Relaxed surfaces of MgGa2GeN4 (Pmn21)

Miller indices refer to the conventional cell with roughly a = 6.5 Å, b = 5.5 Å, c = 5.2 Å. A slab's termination, or an adsorbate's site, needn't be the most stable one. Unless it was free, the lattice is the bulk crystal's, which may come from another functional.

A (110) slab (12 Ga, 6 Ge, 6 Mg and 24 N atoms), relaxed in r2SCAN:
48
Lattice="5.1788 0 0 0 8.4997 0 0 0 26.1833" pbc="T T F"
Mg 2.53 1.79 7.185
N 0.536 1.904 7.205
N 3.234 8.474 7.565
Ga 5.041 0.251 7.729
N 0.642 4.792 8.291
Ge 0.012 3.076 8.505
Ga 2.465 4.786 8.516
N 3.305 3.113 8.59
N 0.712 7.795 9.14
Ge 2.575 7.872 9.138
N 3.223 6.158 9.531
Ga 5.163 6.061 9.562
N 0.615 2.501 10.213
Ga 2.563 2.362 10.294
N 3.091 0.502 10.578
Mg 0.017 0.573 10.661
N 0.502 5.504 11.413
Mg 2.601 5.467 11.407
N 3.21 3.517 11.729
Ga 5.165 3.617 11.658
Ga 2.573 8.452 12.386
N 0.627 8.365 12.489
Ge 5.159 6.655 12.796
N 3.296 6.717 12.87
N 0.707 2.885 13.314
Ge 2.57 2.946 13.387
N 3.216 1.236 13.695
Ga 5.162 1.149 13.798
Ga 2.576 5.985 14.525
N 0.62 6.084 14.454
Mg 0.012 4.135 14.776
N 3.091 4.098 14.77
Mg 2.606 0.528 15.522
N 0.501 0.6 15.605
Ga 5.153 7.239 15.889
N 3.205 7.1 15.971
Ga 2.574 3.541 16.621
N 0.634 3.443 16.653
Ge 5.164 1.729 17.045
N 3.301 1.807 17.043
N 0.716 6.488 17.593
Ga 5.055 4.815 17.667
Ge 2.601 6.525 17.678
N 3.231 4.809 17.892
Ga 2.451 0.851 18.454
N 0.644 1.127 18.618
N 3.126 7.697 18.978
Mg 5.12 7.811 18.998

A (101) slab (24 Ga, 12 Ge, 12 Mg and 48 N atoms), relaxed in r2SCAN with the first 36 atoms held:
96
Lattice="8.291 0 0 0 11.0135 0 0 0 26.4528" pbc="T T F"
Mg 4.142 0.903 11.204
Mg 8.287 4.603 11.204
Mg 4.142 6.41 11.204
Mg 8.287 10.11 11.204
N 7.856 1.05 11.743
N 3.71 4.457 11.743
N 7.856 6.556 11.743
N 3.71 9.964 11.743
Ga 1.285 1.831 12.196
Ga 5.43 3.676 12.196
Ga 1.285 7.338 12.196
Ga 5.43 9.183 12.196
N 5.114 1.844 12.763
N 0.968 3.663 12.763
N 5.114 7.351 12.763
N 0.968 9.169 12.763
Ge 6.691 0.968 13.199
Ge 2.546 4.539 13.199
Ge 6.691 6.475 13.199
Ge 2.546 10.045 13.199
N 2.217 0.828 13.61
N 6.363 4.678 13.61
N 2.217 6.335 13.61
N 6.363 10.185 13.61
Ga 3.802 1.831 14.209
Ga 7.948 3.676 14.209
Ga 3.802 7.338 14.209
Ga 7.948 9.183 14.209
N 7.463 1.844 14.643
N 3.318 3.663 14.643
N 7.463 7.351 14.643
N 3.318 9.169 14.643
Mg 0.907 0.903 15.249
Mg 5.052 4.603 15.249
Mg 0.907 6.41 15.249
Mg 5.052 10.11 15.249
Mg 7.024 1.334 7.571
N 6.762 3.664 7.648
N 2.617 7.349 7.648
Mg 2.878 9.679 7.571
N 2.855 0.724 7.721
N 7 10.289 7.721
Ga 4.175 1.828 8.366
Ga 0.163 3.735 8.386
Ga 4.309 7.279 8.386
Ga 0.029 9.185 8.366
N 4.076 3.634 8.72
N 8.222 7.379 8.72
N 0.176 1.866 8.833
N 4.322 9.148 8.833
Ge 5.714 4.374 8.985
Ge 1.569 6.64 8.985
Ge 1.685 0.902 9.127
Ge 5.83 10.111 9.127
N 5.497 0.923 9.507
N 1.281 4.794 9.475
N 5.427 6.22 9.475
N 1.351 10.09 9.507
Ga 2.834 3.737 10.132
Ga 6.98 7.276 10.132
Ga 7.061 1.898 10.225
Ga 2.915 9.115 10.225
N 2.42 1.844 10.605
N 6.537 3.703 10.606
N 2.392 7.311 10.606
N 6.565 9.17 10.605
N 4.569 1.078 15.841
N 0.479 4.482 15.784
N 4.625 6.532 15.784
N 0.424 9.935 15.841
Ga 6.318 1.758 16.222
Ga 2.179 3.703 16.191
Ga 6.325 7.31 16.191
Ga 2.172 9.255 16.222
N 1.806 1.871 16.802
N 6.132 3.644 16.816
N 1.986 7.369 16.816
N 5.951 9.142 16.802
Ge 3.395 1.03 17.363
Ge 7.719 4.516 17.351
Ge 3.573 6.497 17.351
Ge 7.541 9.984 17.363
N 7.176 0.746 17.644
N 3.03 10.268 17.644
N 3.227 4.705 17.664
N 7.373 6.308 17.664
Ga 0.263 1.888 17.991
Ga 4.715 3.491 18
Ga 0.569 7.522 18
Ga 4.409 9.126 17.991
N 0.245 3.598 18.721
N 4.39 7.415 18.721
N 3.804 2.12 18.799
N 7.949 8.893 18.799
Mg 2.237 3.507 19
Mg 6.382 7.506 19

A (012) slab (20 Ga, 10 Ge, 10 Mg and 40 N atoms), relaxed in r2SCAN with the first 30 atoms held:
80
Lattice="6.4747 0 0 0 12.1704 0 0 0 25.7707" pbc="T T F"
Ge 3.237 4.095 10.89
Mg 0 4.168 10.894
Ga 1.612 9.401 11.261
Ga 4.863 9.401 11.261
N 0 10.531 11.307
N 3.237 10.415 11.581
N 1.733 3.577 11.847
N 4.742 3.577 11.847
Ga 1.626 1.647 12.046
Ga 4.849 1.647 12.046
Ge 0 6.949 12.409
Mg 3.237 6.905 12.468
N 1.504 8.016 12.62
N 4.97 8.016 12.62
N 3.237 0.961 12.945
N 0 1.246 13.031
Ge 3.237 11.282 13.233
Mg 0 11.355 13.237
Ga 1.612 4.418 13.604
Ga 4.863 4.418 13.604
N 0 5.547 13.65
N 3.237 5.432 13.924
N 1.733 10.764 14.19
N 4.742 10.764 14.19
Ga 1.626 8.834 14.389
Ga 4.849 8.834 14.389
Mg 3.237 1.922 14.812
Ge 0 1.966 14.753
N 1.504 3.033 14.964
N 4.97 3.033 14.964
N 2.491 1.342 7.248
N 3.984 1.342 7.248
Ga 1.753 11.842 7.66
Ga 4.721 11.842 7.66
Mg 3.237 4.828 7.897
Ge 0 4.897 8.005
N 1.522 5.754 7.959
N 4.953 5.754 7.959
N 0 11.286 8.228
N 3.237 10.839 8.279
Ge 3.237 8.934 8.398
Mg 0 9.23 8.689
Ga 1.696 2.241 8.833
Ga 4.779 2.241 8.833
N 0 3.2 8.777
N 3.237 3.277 9.247
N 1.723 8.567 9.479
N 4.751 8.567 9.479
Ga 1.624 6.635 9.685
Ga 4.85 6.635 9.685
Ge 0 11.971 10.12
N 1.514 0.828 10.234
N 4.96 0.828 10.234
Mg 3.237 11.885 10.222
N 3.237 5.955 10.589
N 0 6.219 10.675
N 3.237 8.1 15.189
N 0 8.464 15.358
Ge 3.237 6.284 15.579
Mg 0 6.405 15.609
N 0 0.513 15.955
Ga 1.625 11.525 15.978
Ga 4.85 11.525 15.978
N 3.237 0.437 16.212
N 1.726 5.749 16.536
N 4.748 5.749 16.536
Ga 1.564 3.829 16.807
Ga 4.911 3.829 16.807
Ge 0 9.231 17.146
N 1.494 10.254 17.343
N 4.98 10.254 17.343
N 3.237 3.088 17.46
N 0 3.266 17.71
Mg 0 1.311 17.81
Ge 3.237 1.34 17.847
Mg 3.237 9.474 17.936
Ga 1.684 6.912 18.079
Ga 4.791 6.912 18.079
N 0 7.704 18.234
N 3.237 7.609 18.715

A (010) slab (8 Ga, 4 Ge, 4 Mg and 16 N atoms), relaxed in r2SCAN:
32
Lattice="5.1788 0 0 0 6.4747 0 0 0 23.515" pbc="T T F"
N 3.231 1.534 7.214
N 3.231 4.94 7.214
Ga 5.021 1.596 7.455
Ga 5.021 4.878 7.455
N 0.743 0 7.925
Ge 2.624 0 7.951
Mg 2.592 3.237 8.018
N 0.538 3.237 8.172
N 3.086 0 9.834
Mg 0.011 0 9.962
Ge 5.149 3.237 10.015
N 3.295 3.237 10.053
Ga 2.583 1.603 10.809
N 0.63 1.733 10.85
N 0.63 4.742 10.85
Ga 2.583 4.871 10.809
N 3.219 1.505 12.665
Ga 5.173 1.634 12.706
Ga 5.173 4.841 12.706
N 3.219 4.97 12.665
N 0.705 0 13.462
Ge 2.559 0 13.5
Mg 2.6 3.237 13.553
N 0.497 3.237 13.681
N 3.127 0 15.343
Mg 0.003 0 15.497
Ge 0.034 3.237 15.564
N 3.332 3.237 15.59
Ga 2.431 1.641 16.06
Ga 2.431 4.833 16.06
N 0.642 1.703 16.301
N 0.642 4.772 16.301

A (012) slab (20 Ga, 10 Ge, 10 Mg and 40 N atoms), relaxed in r2SCAN with the first 32 atoms held:
80
Lattice="6.4747 0 0 0 12.1704 0 0 0 25.6694" pbc="T T F"
Ge 0 6.949 10.652
Mg 3.237 6.905 10.711
N 1.504 8.016 10.863
N 4.97 8.016 10.863
N 3.237 0.961 11.188
N 0 1.246 11.273
Ge 3.237 11.282 11.476
Mg 0 11.355 11.48
Ga 1.612 4.418 11.847
Ga 4.863 4.418 11.847
N 0 5.547 11.893
N 3.237 5.432 12.167
N 1.733 10.764 12.432
N 4.742 10.764 12.432
Ga 1.626 8.834 12.632
Ga 4.849 8.834 12.632
Ge 0 1.966 12.995
Mg 3.237 1.922 13.054
N 1.504 3.033 13.206
N 4.97 3.033 13.206
N 3.237 8.149 13.531
N 0 8.433 13.617
Ge 3.237 6.299 13.819
Mg 0 6.372 13.823
N 0 0.564 14.236
Ga 1.612 11.605 14.19
Ga 4.863 11.605 14.19
N 3.237 0.448 14.51
N 1.733 5.781 14.775
N 4.742 5.781 14.775
Ga 1.626 3.85 14.975
Ga 4.849 3.85 14.975
N 0 3.313 7.174
Ga 1.528 2.353 7.429
Ga 4.947 2.353 7.429
N 3.237 3.126 7.495
N 2.508 8.528 7.891
N 3.967 8.528 7.891
Ge 0 11.796 8.06
Ga 1.741 6.845 8.179
Ga 4.733 6.845 8.179
N 1.495 0.757 8.49
N 4.979 0.757 8.49
Mg 3.237 11.961 8.508
N 3.237 5.859 8.825
N 0 6.352 8.796
Mg 0 4.236 9.023
Ge 3.237 4.022 9.107
N 0 10.434 9.448
Ga 1.661 9.427 9.483
Ga 4.813 9.427 9.483
N 3.237 10.458 9.84
N 1.704 3.584 10.053
N 4.771 3.584 10.053
Ga 1.606 1.627 10.296
Ga 4.869 1.627 10.296
Ge 0 9.176 15.357
Mg 3.237 9.185 15.477
N 1.493 10.22 15.524
N 4.981 10.22 15.524
N 3.237 3.158 15.856
N 0 3.457 15.954
Ge 3.237 1.275 16.211
Mg 0 1.395 16.254
Ga 1.65 6.594 16.555
Ga 4.824 6.594 16.555
N 0 7.694 16.578
N 3.237 7.636 16.833
N 1.716 0.789 17.056
N 4.759 0.789 17.056
Ga 1.58 11.117 17.397
Ga 4.895 11.117 17.397
Ge 0 4.486 17.481
Mg 3.237 4.17 17.67
N 1.547 5.215 17.904
N 4.928 5.215 17.904
N 3.237 10.27 17.977
N 0 10.468 18.227
Mg 0 8.546 18.41
Ge 3.237 8.567 18.498

A (210) slab (16 Ga, 8 Ge, 8 Mg and 32 N atoms), relaxed in r2SCAN:
64
Lattice="5.1788 0 0 0 12.7757 0 0 0 23.8108" pbc="T T F"
N 0.632 10.509 7.132
Mg 2.545 0.823 7.33
N 0.549 0.917 7.338
N 0.681 7.115 7.252
N 0.631 3.967 7.384
Ga 2.379 10.411 7.519
Ga 2.444 4.02 7.584
Ge 2.381 7.193 7.554
Mg 5.165 8.854 8.02
Ga 5.178 5.592 8.128
N 3.24 5.667 8.056
N 3.127 8.733 8.146
Ga 0.033 12.022 8.072
Ge 0.022 2.408 8.172
N 3.314 2.508 8.244
N 3.253 11.931 8.27
N 0.626 2.476 9.972
N 0.721 11.876 9.99
Ge 2.57 11.951 10.032
Ga 2.562 2.363 10.089
Mg 2.6 5.6 10.131
N 0.5 5.665 10.085
N 0.623 8.742 10.107
Ga 2.56 8.807 10.106
N 3.118 0.712 10.941
Mg 0.03 0.765 10.947
N 3.232 10.429 10.874
Ga 5.169 3.985 10.961
Ge 5.167 7.231 10.968
N 3.299 7.29 11.033
Ga 0.005 10.385 10.951
N 3.217 3.903 11.084
N 0.628 7.232 12.726
N 0.709 3.845 12.778
Ge 2.578 3.904 12.843
Ga 2.579 7.15 12.849
N 0.643 0.706 12.937
Ga 2.594 0.75 12.86
N 0.528 10.423 12.87
Mg 2.62 10.37 12.864
Ga 5.149 2.328 13.704
N 3.212 2.393 13.704
Mg 0.011 5.535 13.68
N 3.09 5.47 13.726
Ga 5.151 8.772 13.722
N 3.215 8.659 13.839
N 3.311 12.034 13.821
Ge 5.16 11.959 13.779
N 0.663 11.98 15.541
N 0.724 8.627 15.566
Ge 2.612 8.727 15.638
N 0.538 2.402 15.665
Ga 2.589 5.543 15.683
Ga 2.623 11.889 15.739
Mg 2.576 2.281 15.791
N 0.651 5.468 15.755
Ga 5.034 7.115 16.227
Ga 4.968 0.724 16.292
Ge 4.97 3.942 16.257
N 3.221 7.168 16.427
N 3.139 10.218 16.473
Mg 5.134 10.312 16.481
N 3.271 4.02 16.559
N 3.222 0.626 16.678

A (100) slab (8 Ga, 4 Ge, 4 Mg and 16 N atoms), relaxed in r2SCAN with the first 16 atoms held:
32
Lattice="5.1788 0 0 0 5.5068 0 0 0 25.7648" pbc="T T F"
N 3.087 0.828 10.397
Mg 0.006 0.903 10.397
N 0.697 4.457 10.397
Ge 2.561 4.539 10.397
N 3.206 3.663 11.902
Ga 2.565 1.831 12.009
Ga 5.154 3.676 12.023
N 0.617 1.844 12.13
N 3.286 1.05 13.635
Ge 5.15 0.968 13.635
Mg 2.596 4.603 13.635
N 0.498 4.678 13.635
N 0.617 1.844 15.139
Ga 5.154 3.676 15.246
Ga 2.565 1.831 15.26
N 3.206 3.663 15.367
N 3.291 1.01 7.181
N 0.53 4.646 7.17
Mg 2.535 4.647 7.178
Ge 5.015 0.752 7.428
N 0.642 1.864 8.632
Ga 5.151 3.671 8.744
Ga 2.584 1.832 8.752
N 3.204 3.663 8.876
N 3.105 0.825 16.881
Mg 0.007 0.875 16.945
N 0.712 4.467 16.872
Ge 2.575 4.546 16.898
Ga 2.408 1.964 18.29
Ga 5.086 3.442 18.289
N 3.246 3.651 18.37
N 0.634 1.81 18.646

A (112) slab (20 Ga, 10 Ge, 10 Mg and 40 N atoms), relaxed in r2SCAN with the first 29 atoms held:
80
Lattice="8.4997 0 0 -1.3644 9.8592 0 0 0 25.186" pbc="T T F"
Ga 3.609 2.841 10.824
N 1.638 8.873 10.758
N 0.049 3.709 11.042
Ge 0.474 7.432 11.028
Ge 0.627 1.973 11.355
N 7.261 8.032 11.416
Ga 5.992 6.568 11.567
N 5.354 2.83 11.678
Ga 6.086 1.049 11.93
N 4.248 7.336 11.94
N 2.341 2.05 12.066
Mg 2.982 5.707 12.134
N 1.053 6.374 12.44
Mg 3.051 0.164 12.512
N 7.963 1.085 12.522
Ga -0.052 4.79 12.664
N 6.57 5.304 12.961
Ga 7.177 9.131 13.027
N 4.981 0.139 13.245
Ge 5.406 3.863 13.232
N 3.693 4.463 13.619
Ge 4.195 8.263 13.559
Ga 2.424 2.998 13.77
N 0.422 9.12 13.881
N 0.68 3.767 14.143
Ga 1.154 7.339 14.134
Mg 7.914 2.138 14.337
N 5.908 8.34 14.269
N 5.985 2.804 14.643
Ga 6.225 4.326 7.49
N 4.375 4.588 7.553
N 3.385 9.628 7.626
Mg 2.989 3.225 7.81
Ga 4.788 8.145 7.841
N 2.153 9.29 7.772
N 1.088 3.663 7.993
N 6.573 8.146 8.072
Mg 1.708 7.305 8.175
Ga 0.001 2.302 8.463
N 6.615 2.542 8.454
Ga 7.139 6.387 8.553
Ge 5.379 1.225 8.854
N 3.57 7.163 8.893
N 3.705 1.854 9.2
Ge 4.213 5.449 9.158
Ga 2.529 0.367 9.382
N 0.406 6.424 9.424
N 0.723 0.996 9.696
Ga 1.15 4.607 9.659
Mg 6.602 9.232 9.841
N 5.909 5.587 9.916
N 5.989 0.076 10.19
N 3.01 4.64 10.333
Mg 6.618 3.747 10.378
Ga 3.513 8.339 10.495
Mg 6.624 6.432 14.717
N 3.032 7.379 14.726
Ga 4.869 1.224 14.879
N 3.004 1.726 15.173
Ga 3.548 5.55 15.284
N 0.06 6.401 15.446
Ge 1.903 0.258 15.477
N 0.148 0.862 15.819
Ge 0.685 4.677 15.803
Ga 5.995 9.241 15.989
N 5.355 5.543 16.078
N 5.611 0.146 16.354
Ga 6.081 3.818 16.402
N 2.348 4.68 16.44
Mg 2.931 8.37 16.705
Mg 3.189 2.964 16.859
N 7.966 3.803 16.899
Ga -0.123 7.689 16.854
N 1.072 9.083 16.854
Ga 8.209 2.015 17.245
N 6.612 7.984 17.32
Ge 5.247 6.79 17.455
N 4.984 2.793 17.638
Ge 5.924 1.32 17.745
N 3.744 7.235 18.147

A (113) slab (28 Ga, 14 Ge, 14 Mg and 56 N atoms), relaxed in r2SCAN with the first 41 atoms held:
112
Lattice="8.4997 0 0 2.2033 13.6082 0 0 0 25.3717" pbc="T T F"
Ga 1.154 4.531 10.799
N 8.921 6.33 10.838
Ge 4.042 10.976 10.943
N 5.206 12.442 10.908
N 5.908 5.497 11.095
Mg 6.619 3.564 11.23
Ga 9.56 10.036 11.334
N 3.031 4.471 11.389
N 2.329 11.506 11.422
Ga 3.609 2.6 11.594
Mg 6.55 9.095 11.754
N 7.815 10.734 11.826
N 8.548 3.42 11.949
Ge 0.627 1.657 11.978
Ga 3.516 8.104 12.129
N 4.621 9.703 12.164
Ga 6.086 0.652 12.395
N 5.354 2.451 12.435
Ge 8.974 7.097 12.539
N 1.638 8.563 12.505
N 2.341 1.618 12.691
Mg 5.255 13.293 12.827
Ga 5.992 6.157 12.93
N 7.963 0.591 12.985
N 7.261 7.627 13.018
Ga 2.245 12.329 13.19
Mg 2.982 5.216 13.35
N 4.248 6.854 13.423
N 7.184 13.15 13.546
Ge 7.763 11.386 13.574
Ga 8.448 4.225 13.725
N 1.053 5.824 13.76
Ga 4.721 10.381 13.992
N 3.989 12.18 14.031
Ge 5.406 3.218 14.135
N 6.57 4.683 14.101
N 9.476 11.347 14.287
Mg 1.687 9.414 14.423
Ga 2.424 2.277 14.527
N 3.693 3.747 14.615
N 6.599 10.321 14.582
N 10.253 11.364 7.231
N 3.759 8.294 7.527
Ga 3.343 6.518 7.592
Ge 2.782 12.816 7.555
N 4.963 0.066 7.747
N 1.504 6.414 7.745
Ga 8.643 12.517 7.73
Mg 5.821 12.084 7.935
N 4.382 13.365 7.872
Ge 8.885 5.125 8.023
N 7.803 0.308 8.11
Ga 2.579 9.857 8.129
N 7.18 5.594 8.24
Ga 5.924 4.263 8.454
N 4.157 4.955 8.542
Mg 2.923 3.281 8.679
N 7.426 11.169 8.727
N 0.926 3.593 8.839
Ga 8.242 1.989 8.938
Ge 7.872 9.494 9.047
Ga 4.744 8.554 9.145
Ge 5.27 1.104 9.198
N 6.422 2.652 9.248
N 4.114 10.348 9.224
N 9.6 9.289 9.449
Mg 1.697 7.395 9.621
Ga 2.375 0.325 9.715
N 6.634 8.341 9.712
N 3.643 1.794 9.805
Ga 7.17 6.498 9.996
N 0.693 1.021 10.306
N 3.647 7.326 10.347
Mg 10.099 13.078 10.272
Ge 4.179 5.586 10.417
Ga 7.078 12.018 10.579
N 8.152 13.603 10.583
Ga 7.15 8.481 14.776
Mg 7.948 1.375 14.86
N 0.677 2.947 14.984
N 3.6 9.275 15.118
Ge 4.136 7.522 15.182
Ga 4.938 0.376 15.383
N 5.982 2.028 15.429
N 8.911 8.259 15.612
N 3.039 0.735 15.703
Ga 1.104 6.417 15.692
Ge 4.1 12.816 15.787
N 5.893 7.525 15.877
Mg 6.602 5.644 16.056
N 2.99 6.363 16.15
Ga 9.647 11.946 16.12
N 2.366 13.478 16.185
Ga 3.469 4.434 16.404
N 8.453 5.307 16.692
Ge 9.06 3.623 16.807
N 8.12 13.02 16.815
N 4.675 11.636 17.012
Ga 6.114 3.18 17.133
Ge 8.891 9.329 17.095
Ga 3.583 10.013 17.075
N 1.717 10.497 17.23
Mg 6.673 11.498 17.162
Ga 7.353 0.661 17.34
N 5.149 4.718 17.293
Mg 2.488 1.508 17.458
N 2.245 3.422 17.475
Ga 5.923 8.616 17.516
N 7.729 2.452 17.738
Mg 4.033 6.591 17.911
N 7.362 9.704 17.863
N 4.232 8.567 18.172

A (013) slab (28 Ga, 14 Ge, 14 Mg and 56 N atoms), relaxed in r2SCAN with the first 41 atoms held:
112
Lattice="6.4747 0 0 0 17.313 0 0 0 25.6945" pbc="T T F"
N 1.504 7.973 10.808
N 4.97 7.973 10.808
Ga 1.626 13.798 11.024
Ga 4.849 13.798 11.024
N 1.733 15.738 11.088
N 4.742 15.738 11.088
Ga 1.612 4.275 11.296
Ga 4.863 4.275 11.296
N 0 5.388 11.494
N 3.237 5.236 11.75
N 3.237 12.998 11.822
Ge 3.237 11.126 11.857
Mg 0 11.198 11.871
N 0 13.268 11.946
Ge 0 1.69 12.102
Mg 3.237 1.639 12.154
N 1.504 2.719 12.455
N 4.97 2.719 12.455
Ga 1.626 8.544 12.671
Ga 4.849 8.544 12.671
N 1.733 10.483 12.735
N 4.742 10.483 12.735
Ga 1.612 16.333 12.943
Ga 4.863 16.333 12.943
N 0 0.133 13.141
N 3.237 17.294 13.397
Mg 0 5.944 13.518
Ge 3.237 5.871 13.505
N 3.237 7.743 13.469
N 0 8.014 13.593
Ge 0 13.748 13.749
Mg 3.237 13.697 13.801
N 1.504 14.777 14.102
N 4.97 14.777 14.102
Ga 1.626 3.289 14.318
Ga 4.849 3.289 14.318
N 1.733 5.228 14.382
N 4.742 5.228 14.382
Ga 1.612 11.079 14.59
Ga 4.863 11.079 14.59
N 0 12.191 14.789
Mg 3.237 0.271 7.428
Ge 0 0.323 7.519
N 1.523 1.138 7.536
N 4.952 1.138 7.536
N 2.512 8.911 7.942
N 3.963 8.911 7.942
Ga 1.762 7.189 8.076
Ga 4.713 7.189 8.076
N 0 15.842 8.082
Ge 3.237 4.197 8.253
Ge 0 12.065 8.398
Ga 1.583 14.864 8.352
Ga 4.891 14.864 8.352
N 3.237 15.778 8.409
N 3.237 6.126 8.557
N 0 6.596 8.56
Mg 0 4.507 8.759
Mg 3.237 12.193 9.038
N 1.502 13.197 9.117
N 4.973 13.197 9.117
Ga 1.614 1.837 9.362
Ga 4.861 1.837 9.362
N 1.731 3.732 9.417
N 4.744 3.732 9.417
Ga 1.651 9.579 9.633
Ga 4.824 9.579 9.633
N 0 10.599 9.724
N 3.237 0.977 10.134
N 3.237 10.535 10.13
N 0 1.231 10.273
Ge 3.237 16.457 10.275
Mg 0 16.548 10.423
Ge 0 6.977 10.534
Mg 3.237 6.874 10.609
N 3.237 2.472 14.998
N 3.237 12.011 14.962
Ge 3.237 0.636 15.156
Mg 0 0.712 15.232
N 0 2.791 15.232
Ge 0 8.48 15.419
Mg 3.237 8.472 15.496
N 1.497 9.501 15.711
N 4.978 9.501 15.711
Ga 1.634 15.327 16.046
Ga 4.84 15.327 16.046
N 1.743 17.28 16.016
N 4.732 17.28 16.016
Ga 1.625 5.726 16.246
Ga 4.849 5.726 16.246
N 0 6.862 16.378
N 3.237 6.758 16.62
N 3.237 14.467 16.614
N 0 14.773 16.747
Ge 3.237 12.625 16.787
Mg 0 12.789 16.971
Ge 0 3.309 17.111
N 1.49 4.304 17.456
N 4.985 4.304 17.456
N 1.721 11.921 17.501
N 4.754 11.921 17.501
Ga 1.691 0.891 17.714
Ga 4.784 0.891 17.714
Ga 1.575 10.061 17.68
Ga 4.9 10.061 17.68
Mg 3.237 3.455 17.945
N 0 1.643 17.968
N 3.237 9.189 18.196
Mg 0 7.311 18.335
N 3.237 1.5 18.448
Ge 3.237 7.417 18.359
N 0 9.271 18.395

A (001) slab (16 Ga, 8 Ge, 8 Mg and 32 N atoms), relaxed in r2SCAN with the first 24 atoms held:
64
Lattice="5.5068 0 0 0 12.9493 0 0 0 24.6776" pbc="T T F"
Ge 4.539 0 11.614
Ga 1.831 1.612 11.618
Mg 4.603 3.237 11.648
Ga 1.831 4.863 11.618
Ge 4.539 6.475 11.614
Ga 1.831 8.086 11.618
Mg 4.603 9.712 11.648
Ga 1.831 11.338 11.618
N 0.828 0 12.14
N 0.828 6.475 12.14
N 3.663 1.504 12.259
N 1.05 3.237 12.339
N 3.663 4.97 12.259
N 3.663 7.979 12.259
N 1.05 9.712 12.339
N 3.663 11.445 12.259
Mg 0.903 0 14.238
Ga 3.676 1.626 14.207
Ge 0.968 3.237 14.203
Ga 3.676 4.849 14.207
Mg 0.903 6.475 14.238
Ga 3.676 8.1 14.207
Ge 0.968 9.712 14.203
Ga 3.676 11.324 14.207
N 2.722 9.712 7.747
Ge 0.996 3.237 8.615
Ga 3.633 8.329 8.919
Ga 3.633 11.095 8.919
Ge 1.246 9.712 8.973
Ga 3.649 1.651 9.34
Ga 3.649 4.824 9.34
Mg 0.911 6.481 9.314
Mg 0.911 12.943 9.314
N 4.661 3.237 9.474
N 4.922 9.712 9.477
N 1.81 1.747 9.616
N 1.81 4.728 9.616
N 4.433 6.528 9.609
N 4.433 12.896 9.609
N 1.884 8.141 9.734
N 1.884 11.283 9.734
N 4.669 3.237 14.64
N 4.685 9.712 14.702
N 1.842 1.723 14.765
N 1.842 4.752 14.765
N 4.466 6.484 14.83
N 1.839 8.221 14.831
N 1.839 11.203 14.831
N 4.466 12.94 14.83
Ga 2.014 7.726 16.727
Ga 2.014 11.698 16.727
Ga 1.828 1.631 16.842
Ga 1.828 4.844 16.842
Ge 4.564 6.482 16.771
Mg 4.379 9.712 16.783
Ge 4.564 12.942 16.771
Mg 4.564 3.237 16.926
N 0.821 0.028 17.203
N 3.66 1.495 17.178
N 1.005 3.237 17.235
N 3.66 4.98 17.178
N 0.821 6.446 17.203
N 3.707 7.987 17.333
N 3.707 11.437 17.333

A (120) slab (20 Ga, 10 Ge, 10 Mg and 40 N atoms), relaxed in r2SCAN:
80
Lattice="5.1788 0 0 0 14.0716 0 0 0 27.8303" pbc="T T F"
N 3.246 0.732 7.176
Ga 5.045 0.937 7.404
Mg 2.539 2.566 7.378
N 0.548 2.669 7.438
N 3.23 11.965 8.409
N 0.741 13.644 8.437
Ge 2.619 13.67 8.447
Ga 5.022 12.006 8.651
Ge 0.013 3.409 9.017
N 3.308 3.424 9.109
N 0.64 5.114 9.345
Ga 2.465 5.032 9.556
N 3.218 8.805 9.789
Mg 2.587 10.709 9.814
Ga 5.015 8.973 9.996
N 0.527 10.761 9.964
N 3.088 0.335 10.193
Mg 0.022 0.397 10.302
Ga 2.57 2.177 10.497
N 0.62 2.354 10.473
Ga 5.161 5.915 10.95
N 3.22 6.018 10.955
N 0.712 7.711 11.081
Ge 2.579 7.769 11.117
N 3.29 11.494 11.701
Ge 5.147 11.482 11.659
Ga 2.585 13.309 11.723
N 0.628 13.198 11.81
N 3.212 2.844 12.226
Ga 5.165 2.963 12.188
N 0.503 4.835 12.542
Mg 2.601 4.79 12.526
N 3.086 8.417 12.823
Mg 0.011 8.449 12.927
N 0.623 10.424 13.03
Ga 2.579 10.303 13.056
N 3.215 0.06 13.382
N 0.708 1.749 13.531
Ga 5.161 14.024 13.457
Ge 2.571 1.783 13.617
Ge 5.161 5.506 14.214
N 3.297 5.54 14.299
N 0.626 7.23 14.448
Ga 2.571 7.337 14.373
N 3.213 10.937 14.8
Ga 5.169 11.057 14.774
Mg 2.6 12.912 14.903
N 0.497 12.943 15.007
Mg 0.012 2.499 15.304
N 3.092 2.454 15.289
Ga 2.576 4.326 15.642
N 0.622 4.446 15.605
N 3.217 8.163 16.02
Ga 5.175 8.052 16.108
N 0.701 9.867 16.13
Ge 2.558 9.878 16.171
N 3.302 13.649 16.749
Ge 5.169 13.592 16.713
N 0.631 1.271 16.875
Ga 2.571 1.375 16.88
Ga 5.159 5.112 17.333
N 3.21 4.935 17.357
Mg 2.612 6.892 17.528
N 0.499 6.954 17.637
Ga 2.426 12.387 17.834
N 3.116 10.599 17.866
Mg 5.176 10.652 18.016
N 0.628 12.556 18.042
Ga 5.054 2.257 18.274
N 3.23 2.176 18.485
N 0.719 3.866 18.721
Ge 2.602 3.88 18.813
Ga 2.433 9.355 19.179
Ge 0.03 7.691 19.383
N 3.33 7.717 19.393
N 0.64 9.396 19.421
N 3.138 4.62 20.392
Ga 2.456 6.352 20.427
Mg 5.128 4.724 20.453
N 0.657 6.557 20.655
